Relaxed structures from a DFT study of the reaction N2H4* → 2 NH2* on Rh(111) precovered with 2.0 CH2CHCH2 per nm²

They can include metastable forms and reference structures, such as a clean host or a free molecule. Learned potentials proposed many of the starting structures, and made any amorphous part.

A slab (C6H10Rh64), relaxed in rev-vdW-DF2 with the first 32 atoms held:
80
Lattice="10.7803 0 0 -5.3901 9.336 0 0 0 22.5" pbc="T T F"
Rh 0 1.556 6
Rh 2.695 1.556 6
Rh 5.39 1.556 6
Rh 8.085 1.556 6
Rh -1.347 3.89 6
Rh 1.347 3.89 6
Rh 4.043 3.89 6
Rh 6.738 3.89 6
Rh -2.695 6.224 6
Rh 0 6.224 6
Rh 2.695 6.224 6
Rh 5.39 6.224 6
Rh -4.043 8.558 6
Rh -1.348 8.558 6
Rh 1.348 8.558 6
Rh 4.043 8.558 6
Rh 1.347 0.778 8.2
Rh 4.043 0.778 8.2
Rh 6.738 0.778 8.2
Rh 9.433 0.778 8.2
Rh 0 3.112 8.2
Rh 2.695 3.112 8.2
Rh 5.39 3.112 8.2
Rh 8.085 3.112 8.2
Rh -1.347 5.446 8.2
Rh 1.347 5.446 8.2
Rh 4.043 5.446 8.2
Rh 6.738 5.446 8.2
Rh -2.695 7.78 8.2
Rh 0 7.78 8.2
Rh 2.695 7.78 8.2
Rh 5.39 7.78 8.2
Rh -0.008 0.015 10.375
Rh 2.701 0.007 10.375
Rh 5.389 -0.001 10.372
Rh -1.334 2.326 10.391
Rh 1.337 2.329 10.387
Rh 4.025 2.325 10.373
Rh 6.736 2.333 10.362
Rh -2.691 4.669 10.361
Rh 0 4.679 10.375
Rh 2.683 4.668 10.354
Rh 5.383 4.667 10.356
Rh -4.042 7.02 10.367
Rh -1.344 7.009 10.372
Rh 1.333 7.012 10.386
Rh 4.033 7.013 10.356
Rh 2.674 9.329 10.387
Rh 5.381 1.586 12.517
Rh 8.062 1.572 12.52
Rh -1.373 3.915 12.523
Rh 1.345 3.922 12.509
Rh 4.044 3.905 12.516
Rh 6.727 3.9 12.526
Rh -2.717 6.224 12.523
Rh 2.722 6.213 12.515
Rh 5.387 6.223 12.524
Rh -4.056 8.533 12.518
Rh -1.377 8.584 12.521
Rh 4.035 8.551 12.513
Rh 2.692 1.586 12.633
Rh -0.001 6.218 12.624
Rh -0.024 1.568 12.713
Rh 1.347 8.57 12.704
C 0.961 1.057 14.715
C 2.302 1.622 14.706
C 0.168 6.542 14.702
C 0.363 7.983 14.699
C -0.238 1.817 14.824
H -0.54 8.599 14.838
C 1.62 8.637 14.823
H -4.504 9.306 14.872
H 2.371 2.664 15.049
H -0.162 2.875 15.098
H 1.025 5.959 15.065
H -0.789 6.207 15.121
H 2.49 8.039 15.113
H 7.026 0.34 15.166
H 3.075 0.982 15.15
H 9.635 1.318 15.176
